Relaxed structures from a DFT study of an O vacancy in a stack of monoclinic HfO2(010) between Mo(110) electrodes with 5.6 more O per nm²

They can include metastable forms and reference structures, such as a clean host or a free molecule. Learned potentials proposed many of the starting structures, and made any amorphous part.

A periodic cell (Hf56Mo75O123), relaxed in r2SCAN:
254
Lattice="10.59 0 0 -1.6816 10.0883 0 -0.1836 -0.7258 30.254" pbc="T T T"
Mo 7.861 5.636 0.018
Mo 7.513 0.471 0.096
Mo 4.925 2.453 0.054
Mo 7.61 3.064 0.086
Mo -0.269 3.793 0.135
Mo 2.385 4.38 0.062
Mo 8.078 8.318 0.063
Mo 0.158 9.087 0.103
Mo 0.74 0.021 2.15
Mo 6.145 1.371 2.14
Mo 3.96 6.112 2.133
Mo 4.192 8.763 2.102
Mo 6.945 9.463 2.132
Mo 3.446 0.699 2.157
Mo 8.923 2.07 2.244
Mo 0.988 2.695 2.183
Mo 3.72 3.412 2.157
Mo 6.408 4.089 2.229
Mo 9.105 4.768 2.237
Mo 1.247 5.417 2.236
Mo 6.625 6.761 2.195
Mo -1.21 7.4 2.215
Mo 1.489 8.075 2.175
Mo 7.387 0.387 4.382
Mo 10.082 1.047 4.392
Mo 2.222 1.73 4.378
Mo 4.922 2.401 4.372
Mo 7.639 3.084 4.38
Mo -0.232 3.75 4.433
Mo 2.488 4.443 4.392
Mo 5.165 5.088 4.401
Mo 7.894 5.762 4.424
Mo 0.023 6.431 4.427
Mo 2.744 7.123 4.394
Mo 5.45 7.783 4.381
Mo 8.168 8.451 4.412
Mo 0.28 9.12 4.411
Mo 2.996 9.792 4.356
Mo 6.179 1.372 6.51
Mo 1.04 2.755 6.54
Mo 0.747 0.021 6.643
Mo 3.475 0.733 6.588
Mo 8.894 2.049 6.604
Mo 3.708 3.426 6.643
Mo 6.386 4.079 6.565
Mo 9.147 4.762 6.625
Mo 6.655 6.766 6.613
Mo 1.502 8.125 6.62
Mo 4.224 8.801 6.61
Mo 6.932 9.434 6.621
Mo 1.25 5.451 6.662
Mo 3.946 6.121 6.653
Mo -1.222 7.415 6.678
Mo 3.04 9.832 8.641
Mo 10.189 1.283 8.671
Mo 5.009 2.356 8.717
Mo 7.567 2.933 8.689
Mo 7.845 5.623 8.737
Mo 0.235 9.182 8.732
Mo 7.387 0.386 8.833
Mo 2.229 1.718 8.789
Mo 2.396 4.301 8.821
Mo 5.264 5.1 8.838
Mo 5.44 7.759 8.847
Mo -0.214 3.894 8.863
Mo 0.061 6.535 8.942
Mo 2.681 7.224 8.884
Mo 7.986 8.423 8.906
O 9.309 0.084 9.981
O 3.534 5.447 10.062
O 9.409 5.405 10.207
O -0.944 8.126 10.237
O -0.254 2.523 10.546
O 2.384 2.897 10.543
O 4.058 7.905 10.536
O 2.131 0.249 10.625
O 6.521 5.266 10.611
O 6.793 7.855 10.585
O 4.994 2.789 10.69
O 7.749 2.936 10.686
O 1.356 7.101 10.658
O 7.008 0.361 10.939
Hf 8.795 1.412 11.539
Hf 3.647 1.477 11.508
Hf 8.053 6.431 11.528
Hf 2.921 6.447 11.746
Hf 0.297 8.674 11.897
Hf 0.967 3.428 11.97
Hf 6.331 3.632 11.986
Hf 5.47 8.738 11.981
O 2.076 9.711 12.486
O 2.619 4.681 12.633
O 7.973 4.801 12.741
O 7.198 9.78 12.691
O -1.173 7.357 12.886
O -0.409 2.243 13.059
O 2.256 2.193 13.054
O 4.893 2.291 13.12
O 6.766 7.304 13.123
O 4.124 7.384 13.098
O 7.552 2.294 13.157
O 1.496 7.356 13.177
O 0.075 4.751 13.319
O 5.308 4.821 13.358
O -0.642 9.757 13.405
O 6.301 -0.305 13.571
Hf 3.68 3.697 14.124
Hf 8.979 3.695 14.119
Hf 8.177 8.708 14.078
Hf 2.871 8.778 14.168
Hf 0.165 6.441 14.539
Hf 0.982 1.364 14.582
Hf 6.275 1.44 14.602
Hf 5.474 6.475 14.582
O 9.859 0.342 15.232
O 4.499 0.41 15.235
O 3.715 5.426 15.233
O 9.037 5.411 15.238
O 2.407 2.8 15.582
O 7.72 2.827 15.634
O -1.032 7.839 15.643
O 6.903 7.87 15.618
O -0.224 2.807 15.679
O 5.051 2.852 15.718
O 1.601 7.87 15.652
O 4.246 7.861 15.708
O 1.084 5.406 16.017
O 6.385 5.409 16.047
O 1.892 0.372 16.093
O 7.185 0.401 16.119
Hf 8.95 1.427 16.72
Hf 3.635 1.45 16.749
Hf 2.819 6.479 16.726
Hf 8.119 6.478 16.713
Hf 1.061 3.684 17.145
Hf 6.369 3.685 17.168
Hf 0.238 8.711 17.154
Hf 5.535 8.733 17.166
O 3.66 -0.306 17.826
O 8.965 -0.308 17.822
O 2.811 4.729 17.807
O 8.111 4.744 17.821
O -0.355 2.3 18.199
O 4.939 2.297 18.219
O -1.189 7.349 18.187
O 4.101 7.345 18.213
O 2.284 2.306 18.276
O 7.592 2.302 18.286
O 1.457 7.334 18.291
O 6.755 7.339 18.279
O 0.174 4.742 18.649
O 1.028 -0.317 18.677
O 6.318 -0.319 18.685
O 5.463 4.745 18.662
Hf 3.722 3.708 19.316
Hf 9.019 3.699 19.308
Hf 2.882 8.739 19.318
Hf 8.183 8.739 19.313
Hf 1.012 1.423 19.752
Hf 6.314 1.431 19.755
Hf 0.176 6.472 19.76
Hf 5.467 6.487 19.751
O 4.569 0.385 20.424
O 9.862 0.389 20.411
O 3.718 5.443 20.408
O 9.018 5.442 20.401
O 2.446 2.824 20.795
O 7.742 2.834 20.786
O 1.603 7.878 20.801
O 6.897 7.885 20.79
O -0.201 2.829 20.872
O 5.093 2.831 20.868
O -1.042 7.868 20.886
O 4.251 7.867 20.895
O 6.383 5.444 21.244
O 1.921 0.392 21.265
O 7.226 0.395 21.258
O 1.078 5.434 21.26
Hf 3.665 1.44 21.905
Hf 8.966 1.452 21.908
Hf 2.824 6.495 21.923
Hf 8.12 6.499 21.906
Hf 1.095 3.679 22.34
Hf 6.383 3.701 22.322
Hf 5.535 8.744 22.35
Hf 0.252 8.735 22.354
O 3.662 -0.285 23.037
O 8.968 -0.282 23.025
O 2.839 4.743 22.987
O 8.139 4.759 22.985
O -0.328 2.303 23.392
O 4.95 2.306 23.37
O 7.604 2.315 23.424
O 1.465 7.347 23.449
O -1.168 7.353 23.416
O 4.099 7.368 23.428
O 6.757 7.354 23.44
O 2.311 2.303 23.478
O 6.286 -0.281 23.822
O 5.476 4.748 23.823
O 1.059 -0.29 23.871
O 0.232 4.74 23.865
Hf 3.726 3.701 24.483
Hf 9.039 3.717 24.47
Hf 2.897 8.795 24.523
Hf 8.219 8.775 24.483
Hf 6.297 1.473 24.908
Hf 0.214 6.453 24.946
Hf 5.483 6.464 24.927
Hf 1.061 1.433 25.003
O 3.747 5.395 25.624
O 9.082 5.434 25.615
O 9.978 0.345 25.694
O 4.628 0.39 25.73
O 7.716 2.894 25.89
O 1.618 7.849 25.923
O 6.956 7.889 25.917
O -0.226 2.841 26.018
O 2.416 2.902 25.983
O 5.107 2.851 26.004
O -0.995 7.871 26.1
O 4.271 7.811 26.169
O 7.321 0.357 26.255
O 6.436 5.482 26.395
O 2.098 0.398 26.492
O 1.126 5.444 26.581
Hf 8.9 1.536 27.037
Hf 3.698 1.7 27.145
Hf 2.845 6.469 27.113
Hf 8.174 6.519 27.133
Hf 0.307 8.69 27.448
Hf 5.71 8.784 27.375
Hf 6.435 3.755 27.52
Hf 0.86 3.656 27.651
O 8.087 4.847 28.239
O 7.4 2.193 28.316
O 8.714 -0.085 28.39
O -0.456 2.266 28.487
O 2.201 2.463 28.52
O 4.753 3.027 28.494
O 6.777 7.366 28.481
O 1.946 7.802 28.466
O -0.906 7.204 28.65
O 4.117 6.002 28.726
O 3.873 0.469 28.827
O 1.052 -0.27 28.922
O 4.469 8.77 28.997
Mo 9.9 0.353 30.096
Mo 2.431 6.199 30.134
Mo 5.319 7.02 30.133
Mo 2.101 0.98 30.205
Mo 4.962 4.43 30.157
Mo -0.217 5.674 30.233
Mo 2.655 8.985 30.175

A periodic cell (Hf56Mo75O123), relaxed in r2SCAN:
254
Lattice="10.59 0 0 -1.6816 10.0883 0 -0.1836 -0.7258 30.254" pbc="T T T"
Mo 7.477 3.065 0.039
Mo 2.204 4.455 0.005
Mo 7.811 5.619 0.016
Mo 8.072 8.311 0.022
Mo 0.204 9.016 0.008
Mo 7.422 0.485 0.089
Mo 2.204 1.698 0.081
Mo -0.151 6.412 0.093
Mo 4.862 2.509 0.161
Mo -0.378 3.721 0.175
Mo 3.883 6.127 2.132
Mo 4.127 8.79 2.1
Mo 6.877 9.491 2.128
Mo 0.647 0.035 2.186
Mo 3.345 0.718 2.16
Mo 6.083 1.413 2.176
Mo 0.915 2.73 2.213
Mo 3.645 3.465 2.185
Mo 6.344 4.136 2.248
Mo 9.01 4.78 2.247
Mo 1.179 5.44 2.239
Mo 6.553 6.786 2.171
Mo 9.32 7.453 2.231
Mo 1.435 8.119 2.201
Mo 8.821 2.089 2.258
Mo 7.334 0.402 4.396
Mo 10.033 1.066 4.389
Mo 2.17 1.751 4.407
Mo 4.857 2.423 4.38
Mo 7.578 3.099 4.398
Mo -0.286 3.773 4.439
Mo 2.431 4.473 4.402
Mo 5.115 5.116 4.411
Mo 7.839 5.786 4.431
Mo -0.036 6.452 4.442
Mo 2.688 7.141 4.412
Mo 5.396 7.799 4.382
Mo 8.1 8.46 4.421
Mo 0.225 9.143 4.423
Mo 2.95 9.811 4.378
Mo 6.13 1.388 6.53
Mo 0.991 2.774 6.545
Mo 0.697 0.036 6.65
Mo 3.426 0.751 6.603
Mo 8.843 2.065 6.615
Mo 6.333 4.1 6.57
Mo 9.099 4.777 6.631
Mo 6.605 6.784 6.627
Mo 1.451 8.14 6.636
Mo 4.178 8.817 6.614
Mo 6.883 9.452 6.62
Mo 3.658 3.447 6.653
Mo 1.199 5.47 6.672
Mo 3.895 6.14 6.661
Mo -1.273 7.432 6.68
Mo 10.146 1.294 8.673
Mo 4.973 2.362 8.722
Mo 7.538 2.946 8.69
Mo 7.816 5.631 8.745
Mo 0.186 9.19 8.733
Mo 3.009 9.842 8.655
Mo 7.344 0.385 8.846
Mo 2.19 1.726 8.798
Mo 2.362 4.306 8.829
Mo 5.238 5.101 8.843
Mo -0.245 3.905 8.874
Mo 0.028 6.54 8.949
Mo 2.652 7.235 8.887
Mo 5.41 7.779 8.851
Mo 7.962 8.43 8.909
O 9.28 0.087 9.984
O 3.507 5.453 10.06
O 9.381 5.409 10.211
O -0.977 8.13 10.25
O -0.267 2.529 10.55
O 2.374 2.901 10.543
O 4.031 7.912 10.54
O 2.117 0.253 10.624
O 6.502 5.269 10.615
O 6.77 7.855 10.58
O 4.979 2.799 10.692
O 7.74 2.935 10.682
O 1.331 7.096 10.658
O 6.987 0.372 10.95
Hf 8.787 1.415 11.547
Hf 3.642 1.476 11.51
Hf 8.039 6.437 11.537
Hf 2.905 6.45 11.749
Hf 0.288 8.675 11.896
Hf 0.963 3.428 11.973
Hf 6.326 3.631 11.986
Hf 5.459 8.739 11.982
O 2.074 9.71 12.481
O 2.619 4.681 12.636
O 7.97 4.802 12.741
O 7.194 9.779 12.69
O -1.178 7.356 12.888
O -0.409 2.241 13.061
O 2.256 2.192 13.052
O 4.895 2.288 13.117
O 6.762 7.308 13.12
O 4.122 7.38 13.094
O 7.553 2.296 13.155
O 1.492 7.359 13.174
O 0.075 4.753 13.313
O 5.311 4.821 13.355
O -0.641 9.758 13.402
O 6.303 -0.307 13.571
Hf 3.687 3.696 14.123
Hf 8.984 3.697 14.117
Hf 8.181 8.711 14.077
Hf 2.875 8.778 14.166
Hf 0.173 6.439 14.542
Hf 0.992 1.364 14.585
Hf 6.285 1.437 14.603
Hf 5.482 6.472 14.582
O 9.871 0.341 15.232
O 4.51 0.409 15.23
O 3.729 5.423 15.233
O 9.05 5.409 15.237
O 2.42 2.798 15.578
O 7.736 2.825 15.631
O -1.02 7.838 15.644
O 1.615 7.866 15.649
O 6.917 7.869 15.613
O -0.211 2.807 15.679
O 5.065 2.852 15.71
O 4.258 7.862 15.7
O 1.101 5.402 16.012
O 6.405 5.408 16.038
O 1.908 0.368 16.086
O 7.205 0.4 16.112
Hf 3.652 1.449 16.747
Hf 8.968 1.429 16.723
Hf 2.837 6.476 16.726
Hf 8.137 6.481 16.714
Hf 1.083 3.683 17.146
Hf 6.39 3.683 17.16
Hf 0.26 8.709 17.152
Hf 5.556 8.73 17.157
O 3.682 -0.309 17.817
O 8.987 -0.308 17.823
O 2.832 4.726 17.806
O 8.133 4.748 17.822
O -0.327 2.3 18.201
O 4.966 2.293 18.205
O -1.165 7.348 18.189
O 4.13 7.339 18.2
O 2.31 2.301 18.264
O 7.62 2.305 18.278
O 1.484 7.334 18.287
O 6.782 7.34 18.269
O 5.49 4.745 18.645
O 0.198 4.75 18.642
O 1.058 -0.319 18.672
O 6.34 -0.318 18.666
Hf 3.755 3.698 19.312
Hf 9.056 3.709 19.301
Hf 2.912 8.732 19.306
Hf 8.216 8.739 19.31
Hf 6.348 1.428 19.743
Hf 5.51 6.48 19.741
Hf 1.053 1.421 19.754
Hf 0.207 6.481 19.768
O 4.609 0.376 20.407
O 9.907 0.384 20.409
O 3.771 5.434 20.401
O 9.066 5.436 20.419
O 2.485 2.808 20.778
O 5.139 2.832 20.843
O 7.794 2.836 20.777
O 1.64 7.877 20.802
O 6.942 7.883 20.784
O -0.158 2.823 20.875
O -1.003 7.867 20.907
O 4.292 7.87 20.862
O 7.281 0.395 21.23
O 1.123 5.427 21.238
O 6.459 5.439 21.214
O 1.956 0.367 21.258
Hf 3.701 1.398 21.898
Hf 9.013 1.448 21.892
Hf 2.869 6.498 21.897
Hf 8.17 6.513 21.917
Hf 1.136 3.693 22.337
Hf 6.447 3.703 22.289
Hf 5.567 8.739 22.33
Hf 0.305 8.742 22.395
O 3.697 -0.307 23.049
O 8.993 -0.262 23.037
O 2.876 4.743 22.96
O 8.184 4.795 23.043
O 5.029 2.275 23.315
O -0.287 2.313 23.405
O 2.347 2.294 23.421
O 7.67 2.328 23.403
O 4.154 7.322 23.373
O 6.802 7.37 23.433
O 1.538 7.305 23.462
O -1.117 7.355 23.459
O 5.524 4.766 23.748
O 6.293 -0.296 23.756
O 1.084 -0.262 23.889
O 0.281 4.757 23.88
Hf 3.837 3.68 24.369
Hf 9.112 3.703 24.467
Hf 8.249 8.785 24.481
Hf 2.945 8.691 24.578
Hf 6.396 1.421 24.84
Hf 5.497 6.482 24.911
Hf 1.108 1.498 25.012
Hf 0.321 6.492 25.005
O 10.059 0.319 25.743
O 4.691 0.36 25.73
O 3.878 5.285 25.664
O 2.63 2.879 25.85
O 5.266 2.784 25.909
O 7.818 2.837 25.889
O 9.319 5.287 25.881
O 6.98 7.879 25.919
O 1.475 8.062 25.883
O -0.183 2.827 26.027
O 4.36 7.881 25.964
O -1.048 7.812 26.103
O 7.373 0.292 26.206
O 6.561 5.441 26.313
O 2.108 0.496 26.542
O 1.182 5.508 26.636
Hf 8.912 1.424 27.049
Hf 3.782 1.646 26.994
Hf 8.136 6.563 27.137
Hf 5.601 8.728 27.34
Hf 6.475 3.73 27.432
Hf 0.255 8.745 27.379
Hf 2.985 4.914 27.466
Hf -0.11 4.197 27.639
O 4.493 3.5 28.088
O 1.781 3.456 28.203
O 8.278 4.753 28.159
O 7.238 2.09 28.261
O 8.659 -0.139 28.434
O -0.642 2.378 28.488
O 6.687 7.312 28.461
O -1.029 7.201 28.67
O 3.731 0.752 28.843
O 4.014 6.071 28.801
O 1.571 8.009 28.79
O 1 -0.222 28.956
O 4.382 8.824 28.962
Mo 4.854 4.414 30.138
Mo 9.872 0.306 30.169
Mo 2.329 6.341 30.169
Mo 5.282 7.017 30.158
Mo 2.654 9.094 30.212

A periodic cell (Hf56Mo75O123), relaxed in r2SCAN:
254
Lattice="10.59 0 0 -1.6816 10.0883 0 -0.1836 -0.7258 30.254" pbc="T T T"
Mo 4.941 2.434 0.04
Mo -0.079 6.526 0.031
Mo 7.482 0.455 0.134
Mo 7.584 3.066 0.074
Mo -0.248 3.8 0.126
Mo 8.035 8.382 0.202
Mo 0.157 9.138 0.236
Mo 3.679 3.408 2.089
Mo 3.939 6.097 2.109
Mo 4.181 8.759 2.116
Mo 0.742 0.04 2.248
Mo 3.443 0.708 2.164
Mo 6.131 1.371 2.151
Mo 8.909 2.087 2.244
Mo 0.985 2.703 2.161
Mo 6.397 4.089 2.228
Mo 9.095 4.771 2.219
Mo 1.237 5.434 2.228
Mo 6.61 6.752 2.219
Mo 1.504 8.079 2.239
Mo 6.917 9.471 2.186
Mo -1.235 7.412 2.26
Mo 7.368 0.395 4.395
Mo 10.072 1.053 4.404
Mo 2.224 1.746 4.39
Mo 4.902 2.409 4.368
Mo 7.628 3.091 4.379
Mo -0.24 3.755 4.435
Mo 2.473 4.441 4.381
Mo 5.143 5.084 4.392
Mo 7.883 5.767 4.432
Mo 0.013 6.428 4.441
Mo 2.735 7.124 4.403
Mo 5.434 7.776 4.397
Mo 8.152 8.455 4.447
Mo 0.269 9.123 4.44
Mo 2.99 9.802 4.374
Mo 6.168 1.378 6.52
Mo 1.032 2.761 6.544
Mo 3.465 0.737 6.595
Mo 8.882 2.058 6.611
Mo 3.698 3.431 6.648
Mo 6.369 4.08 6.561
Mo 9.137 4.762 6.631
Mo 6.64 6.76 6.625
Mo 1.498 8.125 6.636
Mo 4.215 8.802 6.621
Mo 6.921 9.438 6.635
Mo 0.742 0.028 6.662
Mo 1.242 5.452 6.67
Mo 3.937 6.116 6.662
Mo -1.231 7.418 6.692
Mo 10.176 1.289 8.677
Mo 5.002 2.36 8.721
Mo 7.56 2.941 8.69
Mo 7.829 5.624 8.741
Mo 0.231 9.185 8.744
Mo 3.039 9.832 8.656
Mo 7.376 0.386 8.842
Mo 2.225 1.722 8.796
Mo 2.391 4.305 8.824
Mo 5.252 5.093 8.846
Mo -0.229 3.899 8.864
Mo 2.671 7.224 8.892
Mo 5.43 7.767 8.852
Mo 7.976 8.428 8.911
Mo 0.054 6.535 8.95
O 9.302 0.088 9.989
O 3.528 5.452 10.067
O 9.398 5.41 10.211
O -0.951 8.13 10.242
O -0.26 2.529 10.547
O 2.378 2.904 10.544
O 4.043 7.916 10.537
O 2.122 0.256 10.628
O 6.513 5.27 10.616
O 6.785 7.857 10.588
O 4.987 2.797 10.694
O 7.744 2.94 10.687
O 1.347 7.098 10.663
O 7 0.369 10.944
Hf 8.79 1.418 11.545
Hf 3.642 1.481 11.512
Hf 8.046 6.434 11.534
Hf 2.915 6.45 11.752
Hf 0.291 8.678 11.9
Hf 0.962 3.432 11.972
Hf 6.327 3.635 11.989
Hf 5.464 8.742 11.984
O 2.073 9.714 12.485
O 2.614 4.684 12.637
O 8.874 -0.304 12.694
O 7.968 4.805 12.745
O -1.178 7.36 12.887
O -0.413 2.246 13.06
O 2.252 2.196 13.053
O 4.89 2.294 13.121
O 6.762 7.309 13.124
O 4.122 7.387 13.098
O 7.549 2.298 13.159
O 1.492 7.361 13.178
O 0.071 4.755 13.317
O 5.304 4.826 13.357
O -0.646 9.761 13.403
O 6.299 -0.301 13.572
Hf 3.679 3.701 14.127
Hf 8.977 3.699 14.121
Hf 8.174 8.712 14.08
Hf 2.869 8.783 14.169
Hf 0.164 6.444 14.54
Hf 0.982 1.368 14.583
Hf 6.274 1.443 14.605
Hf 5.473 6.478 14.585
O 9.859 0.345 15.233
O 4.499 0.413 15.234
O 3.717 5.428 15.236
O 9.04 5.412 15.241
O 2.406 2.804 15.578
O 7.721 2.83 15.635
O -1.033 7.842 15.642
O 6.903 7.873 15.618
O -0.225 2.811 15.676
O 5.051 2.855 15.718
O 1.602 7.874 15.65
O 4.246 7.865 15.707
O 1.089 5.409 16.011
O 6.389 5.411 16.042
O 1.896 0.373 16.087
O 7.185 0.404 16.118
Hf 8.949 1.43 16.721
Hf 3.635 1.454 16.749
Hf 2.821 6.486 16.727
Hf 8.119 6.482 16.714
Hf 1.061 3.689 17.143
Hf 6.371 3.689 17.169
Hf 0.24 8.713 17.152
Hf 5.536 8.736 17.167
O 3.661 -0.302 17.824
O 8.966 -0.305 17.822
O 2.808 4.736 17.811
O 8.109 4.751 17.826
O -0.353 2.305 18.195
O 4.941 2.302 18.218
O 4.105 7.348 18.214
O -1.188 7.351 18.186
O 2.285 2.308 18.261
O 7.595 2.306 18.285
O 1.46 7.338 18.286
O 6.758 7.343 18.277
O 0.17 4.751 18.638
O 1.028 -0.314 18.667
O 6.322 -0.313 18.682
O 5.465 4.753 18.654
Hf 3.727 3.715 19.311
Hf 9.024 3.705 19.307
Hf 2.886 8.745 19.317
Hf 8.187 8.74 19.31
Hf 1.019 1.428 19.74
Hf 6.316 1.435 19.756
Hf 0.184 6.478 19.761
Hf 5.477 6.488 19.755
O 4.576 0.389 20.417
O 9.871 0.389 20.405
O 3.741 5.441 20.418
O 9.038 5.436 20.421
O 2.451 2.83 20.769
O 7.751 2.839 20.787
O 1.611 7.885 20.797
O 6.904 7.887 20.79
O -0.194 2.828 20.86
O 5.098 2.835 20.871
O -1.036 7.872 20.889
O 4.26 7.87 20.897
O 1.934 0.39 21.242
O 1.112 5.434 21.228
O 6.408 5.438 21.231
O 7.232 0.396 21.253
Hf 8.973 1.449 21.895
Hf 3.666 1.45 21.899
Hf 2.833 6.5 21.919
Hf 8.126 6.503 21.911
Hf 1.1 3.683 22.326
Hf 6.396 3.702 22.326
Hf 5.542 8.747 22.351
Hf 0.255 8.756 22.351
O 3.672 -0.278 23.032
O 8.973 -0.272 23.018
O 2.824 4.762 23.006
O 8.122 4.791 23.038
O -0.326 2.303 23.381
O 2.299 2.302 23.404
O 4.964 2.298 23.374
O 7.614 2.313 23.421
O -1.165 7.355 23.427
O 1.47 7.359 23.43
O 4.108 7.371 23.439
O 6.766 7.364 23.436
O 6.301 -0.281 23.828
O 0.185 4.771 23.797
O 5.488 4.756 23.802
O 1.066 -0.268 23.866
Hf 9.056 3.663 24.443
Hf 3.74 3.679 24.459
Hf 2.908 8.821 24.529
Hf 8.237 8.808 24.483
Hf 6.296 1.462 24.934
Hf 0.249 6.467 24.902
Hf 5.494 6.464 24.916
Hf 1.088 1.464 25.045
O 3.819 5.362 25.634
O 4.645 0.381 25.741
O 9.999 0.362 25.716
O 2.514 2.78 25.84
O 9.253 5.305 25.799
O 7.721 2.876 25.89
O 1.648 7.809 25.909
O 6.952 7.907 25.906
O 5.125 2.842 26.032
O -0.239 2.887 25.993
O -1.014 7.872 26.052
O 4.295 7.785 26.202
O 7.347 0.346 26.265
O 6.497 5.471 26.369
O 2.11 0.329 26.502
O 1.23 5.383 26.461
Hf 8.93 1.545 27.047
Hf 2.881 6.41 27.095
Hf 8.143 6.568 27.12
Hf 3.609 1.735 27.175
Hf 0.351 8.609 27.44
Hf 5.729 8.797 27.389
Hf 6.417 3.724 27.499
Hf -0.224 4.442 27.589
O 8.205 4.746 28.128
O -0.57 6.572 28.185
O 7.341 2.151 28.305
O 8.75 -0.053 28.42
O -0.59 2.584 28.422
O 4.716 3.045 28.516
O 6.854 7.386 28.496
O 2.008 7.766 28.464
O 2.134 2.408 28.561
O 4.099 5.943 28.746
O 0.979 -0.462 28.865
O 3.858 0.452 28.851
O 4.487 8.747 29.005
Mo 9.931 0.221 30.134
Mo 2.021 0.999 30.127
Mo 5.29 7.012 30.143
Mo 2.101 3.657 30.164
Mo 4.964 4.433 30.158
Mo 7.671 4.907 30.249
Mo 2.388 6.278 30.171
Mo 2.653 9 30.18
